Relaxed structures: Ba2Ag5BiSe5S

In Ba2Ag5BiSe5S, every Bi atom was replaced by As, Y, Sb or La. Each began in the structure of Ba2Ag5BiSe5S, and the atoms and the lattice relaxed within its symmetry.

Ba2Ag5BiSe5S (Cm), relaxed in BEEF-vdW (VASP):
{"group": "Cm", "cell": {"a": 14.443, "b": 4.429, "c": 11.955, "beta": 95.27}, "sites": [["Ag", "2a", 0.0203, 0, 0.2509], ["Ag", "2a", 0.1381, 0.5, 0.9653], ["Ag", "2a", 0.3575, 0, 0.0344], ["Ag", "2a", 0.482, 0.5, 0.7581], ["Ag", "2a", 0.4973, 0.5, 0.0039], ["Ba", "2a", 0.2417, 0.5, 0.3017], ["Ba", "2a", 0.2546, 0, 0.6958], ["Bi", "2a", 0.0053, 0.5, 0.4974], ["S", "2a", 0.1325, 0, 0.4509], ["Se", "2a", 0.0903, 0.5, 0.7346], ["Se", "2a", 0.1611, 0, 0.1034], ["Se", "2a", 0.3366, 0.5, 0.8956], ["Se", "2a", 0.3726, 0.5, 0.5455], ["Se", "2a", 0.4102, 0, 0.2624]]}

Ba2Ag5BiSe5S (Cm), relaxed in r2SCAN+rVV10 (our DFT code):
{"group": "Cm", "cell": {"a": 14.054, "b": 4.358, "c": 11.599, "beta": 94.09}, "sites": [["Ag", "2a", 0.0254, 0, 0.2527], ["Ag", "2a", 0.1317, 0.5, 0.965], ["Ag", "2a", 0.3615, 0, 0.0344], ["Ag", "2a", 0.478, 0.5, 0.7579], ["Ag", "2a", 0.4965, 0.5, 0.0051], ["Ba", "2a", 0.2444, 0.5, 0.296], ["Ba", "2a", 0.2535, 0, 0.7011], ["Bi", "2a", 0.0057, 0.5, 0.4975], ["S", "2a", 0.1342, 0, 0.4509], ["Se", "2a", 0.0848, 0.5, 0.7368], ["Se", "2a", 0.1635, 0, 0.0984], ["Se", "2a", 0.3336, 0.5, 0.8999], ["Se", "2a", 0.371, 0.5, 0.5453], ["Se", "2a", 0.4163, 0, 0.259]]}

Ba2Ag5AsSe5S (Cm), unstable to distortion according to a learned potential, relaxed in PBEsol (our DFT code):
{"group": "Cm", "cell": {"a": 13.717, "b": 4.242, "c": 11.396, "beta": 94.35}, "sites": [["Ag", "2a", 0.028, 0, 0.2685], ["Ag", "2a", 0.1055, 0.5, 0.9562], ["Ag", "2a", 0.3454, 0, 0.035], ["Ag", "2a", 0.4784, 0.5, 0.0275], ["Ag", "2a", 0.4944, 0.5, 0.7831], ["As", "2a", 0.0152, 0.5, 0.5026], ["Ba", "2a", 0.2448, 0.5, 0.2954], ["Ba", "2a", 0.2694, 0, 0.688], ["S", "2a", 0.1349, 0, 0.4561], ["Se", "2a", 0.0899, 0.5, 0.7132], ["Se", "2a", 0.1565, 0, 0.0914], ["Se", "2a", 0.3262, 0.5, 0.8903], ["Se", "2a", 0.3953, 0.5, 0.5383], ["Se", "2a", 0.4161, 0, 0.2545]]}

Ba2Ag5AsSe5S (Cm), unstable to distortion according to a learned potential, relaxed in BEEF-vdW (VASP):
{"group": "Cm", "cell": {"a": 14.153, "b": 4.355, "c": 11.963, "beta": 94.99}, "sites": [["Ag", "2a", 0.0204, 0, 0.2699], ["Ag", "2a", 0.1196, 0.5, 0.9673], ["Ag", "2a", 0.3417, 0, 0.0323], ["Ag", "2a", 0.4787, 0.5, 0.0232], ["Ag", "2a", 0.4949, 0.5, 0.7826], ["As", "2a", 0.0181, 0.5, 0.5102], ["Ba", "2a", 0.244, 0.5, 0.3007], ["Ba", "2a", 0.2699, 0, 0.682], ["S", "2a", 0.136, 0, 0.4545], ["Se", "2a", 0.0911, 0.5, 0.7093], ["Se", "2a", 0.1532, 0, 0.099], ["Se", "2a", 0.3281, 0.5, 0.8832], ["Se", "2a", 0.3965, 0.5, 0.5376], ["Se", "2a", 0.408, 0, 0.2482]]}

Ba2Ag5AsSe5S (Cm), unstable to distortion according to a learned potential, relaxed in r2SCAN+rVV10 (our DFT code):
{"group": "Cm", "cell": {"a": 13.858, "b": 4.257, "c": 11.582, "beta": 94.12}, "sites": [["Ag", "2a", 0.0003, 0, 0.7955], ["Ag", "2a", 0.0273, 0, 0.2738], ["Ag", "2a", 0.101, 0.5, 0.9599], ["Ag", "2a", 0.34, 0, 0.0289], ["Ag", "2a", 0.4731, 0.5, 0.0353], ["As", "2a", 0.0183, 0.5, 0.5088], ["Ba", "2a", 0.2457, 0.5, 0.2928], ["Ba", "2a", 0.2721, 0, 0.6845], ["S", "2a", 0.1392, 0, 0.4551], ["Se", "2a", 0.0896, 0.5, 0.7118], ["Se", "2a", 0.1533, 0, 0.0908], ["Se", "2a", 0.3276, 0.5, 0.8847], ["Se", "2a", 0.3976, 0.5, 0.5352], ["Se", "2a", 0.415, 0, 0.243]]}

Ba2Ag5YSe5S (Cm), relaxed in PBEsol (our DFT code):
{"group": "Cm", "cell": {"a": 14.057, "b": 4.275, "c": 11.284, "beta": 93.28}, "sites": [["Ag", "2a", 0.0263, 0, 0.2596], ["Ag", "2a", 0.135, 0.5, 0.9633], ["Ag", "2a", 0.3629, 0, 0.0366], ["Ag", "2a", 0.4759, 0.5, 0.7458], ["Ag", "2a", 0.4987, 0.5, 0.0024], ["Ba", "2a", 0.2462, 0.5, 0.2961], ["Ba", "2a", 0.2515, 0, 0.7017], ["S", "2a", 0.1267, 0, 0.4544], ["Se", "2a", 0.0844, 0.5, 0.7367], ["Se", "2a", 0.163, 0, 0.0998], ["Se", "2a", 0.336, 0.5, 0.9002], ["Se", "2a", 0.3714, 0.5, 0.5434], ["Se", "2a", 0.4168, 0, 0.262], ["Y", "2a", 0.0052, 0.5, 0.498]]}

Ba2Ag5YSe5S (Cm), relaxed in BEEF-vdW (VASP):
{"group": "Cm", "cell": {"a": 14.571, "b": 4.356, "c": 11.787, "beta": 95.03}, "sites": [["Ag", "2a", 0.0214, 0, 0.2537], ["Ag", "2a", 0.1388, 0.5, 0.9596], ["Ag", "2a", 0.3601, 0, 0.0402], ["Ag", "2a", 0.4801, 0.5, 0.7511], ["Ag", "2a", 0.4991, 0.5, 0.002], ["Ba", "2a", 0.2424, 0.5, 0.3029], ["Ba", "2a", 0.2551, 0, 0.6953], ["S", "2a", 0.1226, 0, 0.4539], ["Se", "2a", 0.0908, 0.5, 0.7299], ["Se", "2a", 0.1605, 0, 0.1043], ["Se", "2a", 0.3387, 0.5, 0.8963], ["Se", "2a", 0.3751, 0.5, 0.5443], ["Se", "2a", 0.4101, 0, 0.2688], ["Y", "2a", 0.0052, 0.5, 0.4977]]}

Ba2Ag5YSe5S (Cm), relaxed in r2SCAN+rVV10 (our DFT code):
{"group": "Cm", "cell": {"a": 14.198, "b": 4.296, "c": 11.464, "beta": 93.85}, "sites": [["Ag", "2a", 0.0257, 0, 0.2544], ["Ag", "2a", 0.1343, 0.5, 0.9608], ["Ag", "2a", 0.3635, 0, 0.0389], ["Ag", "2a", 0.4763, 0.5, 0.751], ["Ag", "2a", 0.4988, 0.5, 0.0024], ["Ba", "2a", 0.2451, 0.5, 0.2978], ["Ba", "2a", 0.2528, 0, 0.7006], ["S", "2a", 0.1257, 0, 0.4533], ["Se", "2a", 0.0853, 0.5, 0.7341], ["Se", "2a", 0.1628, 0, 0.0998], ["Se", "2a", 0.3362, 0.5, 0.9003], ["Se", "2a", 0.3727, 0.5, 0.5446], ["Se", "2a", 0.4158, 0, 0.2643], ["Y", "2a", 0.005, 0.5, 0.4978]]}

Ba2Ag5SbSe5S (Cm), unstable to distortion according to a learned potential, relaxed in PBEsol (our DFT code):
{"group": "Cm", "cell": {"a": 13.837, "b": 4.318, "c": 11.422, "beta": 93.79}, "sites": [["Ag", "2a", 0.0269, 0, 0.2578], ["Ag", "2a", 0.1292, 0.5, 0.9642], ["Ag", "2a", 0.36, 0, 0.0347], ["Ag", "2a", 0.4778, 0.5, 0.7571], ["Ag", "2a", 0.4946, 0.5, 0.0075], ["Ba", "2a", 0.2446, 0.5, 0.2957], ["Ba", "2a", 0.2546, 0, 0.6999], ["S", "2a", 0.1336, 0, 0.4531], ["Sb", "2a", 0.0071, 0.5, 0.4972], ["Se", "2a", 0.084, 0.5, 0.7332], ["Se", "2a", 0.1639, 0, 0.0975], ["Se", "2a", 0.3313, 0.5, 0.8997], ["Se", "2a", 0.375, 0.5, 0.5428], ["Se", "2a", 0.4176, 0, 0.2597]]}

Ba2Ag5SbSe5S (Cm), unstable to distortion according to a learned potential, relaxed in BEEF-vdW (VASP):
{"group": "Cm", "cell": {"a": 14.37, "b": 4.405, "c": 11.925, "beta": 95.34}, "sites": [["Ag", "2a", 0.0208, 0, 0.2533], ["Ag", "2a", 0.1354, 0.5, 0.9626], ["Ag", "2a", 0.3558, 0, 0.0373], ["Ag", "2a", 0.4828, 0.5, 0.7611], ["Ag", "2a", 0.4948, 0.5, 0.0065], ["Ba", "2a", 0.2415, 0.5, 0.3027], ["Ba", "2a", 0.2567, 0, 0.6931], ["S", "2a", 0.1315, 0, 0.4525], ["Sb", "2a", 0.007, 0.5, 0.4981], ["Se", "2a", 0.0898, 0.5, 0.7275], ["Se", "2a", 0.1606, 0, 0.1025], ["Se", "2a", 0.3346, 0.5, 0.8944], ["Se", "2a", 0.3781, 0.5, 0.5436], ["Se", "2a", 0.4105, 0, 0.2648]]}

Ba2Ag5SbSe5S (Cm), unstable to distortion according to a learned potential, relaxed in r2SCAN+rVV10 (our DFT code):
{"group": "Cm", "cell": {"a": 14.001, "b": 4.333, "c": 11.571, "beta": 94.18}, "sites": [["Ag", "2a", 0.026, 0, 0.2553], ["Ag", "2a", 0.1278, 0.5, 0.9615], ["Ag", "2a", 0.3588, 0, 0.0368], ["Ag", "2a", 0.4799, 0.5, 0.7622], ["Ag", "2a", 0.4933, 0.5, 0.0089], ["Ba", "2a", 0.2443, 0.5, 0.2969], ["Ba", "2a", 0.2563, 0, 0.698], ["S", "2a", 0.1334, 0, 0.4528], ["Sb", "2a", 0.0076, 0.5, 0.4979], ["Se", "2a", 0.0852, 0.5, 0.7295], ["Se", "2a", 0.1624, 0, 0.0974], ["Se", "2a", 0.3317, 0.5, 0.8985], ["Se", "2a", 0.3769, 0.5, 0.5436], ["Se", "2a", 0.4165, 0, 0.2608]]}

Ba2Ag5LaSe5S (Cm), relaxed in PBEsol (our DFT code):
{"group": "Cm", "cell": {"a": 14.1, "b": 4.35, "c": 11.34, "beta": 93.03}, "sites": [["Ag", "2a", 0.0269, 0, 0.2594], ["Ag", "2a", 0.1356, 0.5, 0.9694], ["Ag", "2a", 0.3637, 0, 0.0311], ["Ag", "2a", 0.4747, 0.5, 0.7439], ["Ag", "2a", 0.4994, 0.5, 0.0016], ["Ba", "2a", 0.2481, 0, 0.7072], ["Ba", "2a", 0.2495, 0.5, 0.2918], ["La", "2a", 0.005, 0.5, 0.4983], ["S", "2a", 0.1326, 0, 0.4489], ["Se", "2a", 0.0817, 0.5, 0.7466], ["Se", "2a", 0.1631, 0, 0.0993], ["Se", "2a", 0.3366, 0.5, 0.901], ["Se", "2a", 0.3641, 0.5, 0.548], ["Se", "2a", 0.419, 0, 0.2535]]}

Ba2Ag5LaSe5S (Cm), relaxed in BEEF-vdW (VASP):
{"group": "Cm", "cell": {"a": 14.672, "b": 4.437, "c": 11.809, "beta": 94.63}, "sites": [["Ag", "2a", 0.0215, 0, 0.2552], ["Ag", "2a", 0.1399, 0.5, 0.9664], ["Ag", "2a", 0.3601, 0, 0.0339], ["Ag", "2a", 0.4795, 0.5, 0.7478], ["Ag", "2a", 0.4995, 0.5, 0.0012], ["Ba", "2a", 0.2452, 0.5, 0.2987], ["Ba", "2a", 0.2522, 0, 0.7004], ["La", "2a", 0.005, 0.5, 0.4981], ["S", "2a", 0.1286, 0, 0.4497], ["Se", "2a", 0.0896, 0.5, 0.7401], ["Se", "2a", 0.1596, 0, 0.1042], ["Se", "2a", 0.34, 0.5, 0.8965], ["Se", "2a", 0.3681, 0.5, 0.548], ["Se", "2a", 0.4111, 0, 0.2598]]}

Ba2Ag5LaSe5S (Cm), relaxed in r2SCAN+rVV10 (our DFT code):
{"group": "Cm", "cell": {"a": 14.254, "b": 4.38, "c": 11.491, "beta": 93.32}, "sites": [["Ag", "2a", 0.0261, 0, 0.2559], ["Ag", "2a", 0.135, 0.5, 0.9681], ["Ag", "2a", 0.3643, 0, 0.0322], ["Ag", "2a", 0.4751, 0.5, 0.7472], ["Ag", "2a", 0.4994, 0.5, 0.0014], ["Ba", "2a", 0.2486, 0.5, 0.2927], ["Ba", "2a", 0.2492, 0, 0.7067], ["La", "2a", 0.0049, 0.5, 0.4982], ["S", "2a", 0.1321, 0, 0.4486], ["Se", "2a", 0.0828, 0.5, 0.7449], ["Se", "2a", 0.1627, 0, 0.0995], ["Se", "2a", 0.337, 0.5, 0.901], ["Se", "2a", 0.365, 0.5, 0.5486], ["Se", "2a", 0.4179, 0, 0.2549]]}
